Relaxed crystal structures

MgCd4O5 (I-4), relaxed in HSE06:
{"group": "I-4", "cell": {"a": 7.834, "c": 4.98}, "sites": [["Mg", "2a", 0, 0, 0], ["Cd", "8g", 0.1029, 0.2949, 0.5014], ["O", "2c", 0, 0.5, 0.25], ["O", "8g", 0.0901, 0.814, 0.7719]]}

Mg4ZnO5 (I4/mmm), relaxed in HSE06:
{"group": "I4/mmm", "cell": {"a": 2.983, "c": 21.081}, "sites": [["Zn", "2a", 0, 0, 0], ["Mg", "4e", 0, 0, 0.3999], ["Mg", "4e", 0, 0, 0.2004], ["O", "2b", 0, 0, 0.5], ["O", "4e", 0, 0, 0.1012], ["O", "4e", 0, 0, 0.2998]]}

Mg4CdO5 (I4/m), relaxed in HSE06:
{"group": "I4/m", "cell": {"a": 6.842, "c": 4.337}, "sites": [["Cd", "2a", 0, 0, 0], ["Mg", "8h", 0.3966, 0.197, 0], ["O", "2b", 0, 0, 0.5], ["O", "8h", 0.3166, 0.888, 0]]}

Mg4ZnO5 (Cmcm), relaxed in HSE06:
{"group": "Cmcm", "cell": {"a": 4.216, "b": 21.099, "c": 4.216}, "sites": [["Zn", "4c", 0, 0.15, 0.25], ["Mg", "4c", 0, 0.3505, 0.25], ["Mg", "4c", 0, 0.5499, 0.25], ["Mg", "4c", 0, 0.75, 0.25], ["Mg", "4c", 0, 0.9496, 0.25], ["O", "4c", 0, 0.0486, 0.25], ["O", "4c", 0, 0.2518, 0.25], ["O", "4c", 0, 0.4497, 0.25], ["O", "4c", 0, 0.6498, 0.25], ["O", "4c", 0, 0.8501, 0.25]]}

Mg4ZnO5 (Cmc21), relaxed in HSE06:
{"group": "Cmc2_1", "cell": {"a": 3.276, "b": 28.313, "c": 5.099}, "sites": [["Zn", "4a", 0, 0.067, 0], ["Mg", "4a", 0, 0.2666, 0.0003], ["Mg", "4a", 0, 0.4664, -0.0022], ["Mg", "4a", 0, 0.6665, 0.0007], ["Mg", "4a", 0, 0.8667, -0.0014], ["O", "4a", 0, 0.0667, 0.3908], ["O", "4a", 0, 0.2667, 0.3902], ["O", "4a", 0, 0.467, 0.3862], ["O", "4a", 0, 0.6667, 0.3895], ["O", "4a", 0, 0.866, 0.3875]]}

Mg4ZnO5 (Immm), relaxed in HSE06:
{"group": "Immm", "cell": {"a": 2.984, "b": 14.909, "c": 4.215}, "sites": [["Zn", "2a", 0, 0, 0], ["Mg", "4g", 0, 0.2007, 0], ["Mg", "4g", 0, 0.4, 0], ["O", "2c", 0.5, 0.5, 0], ["O", "4h", 0, 0.1997, 0.5], ["O", "4h", 0, 0.3975, 0.5]]}
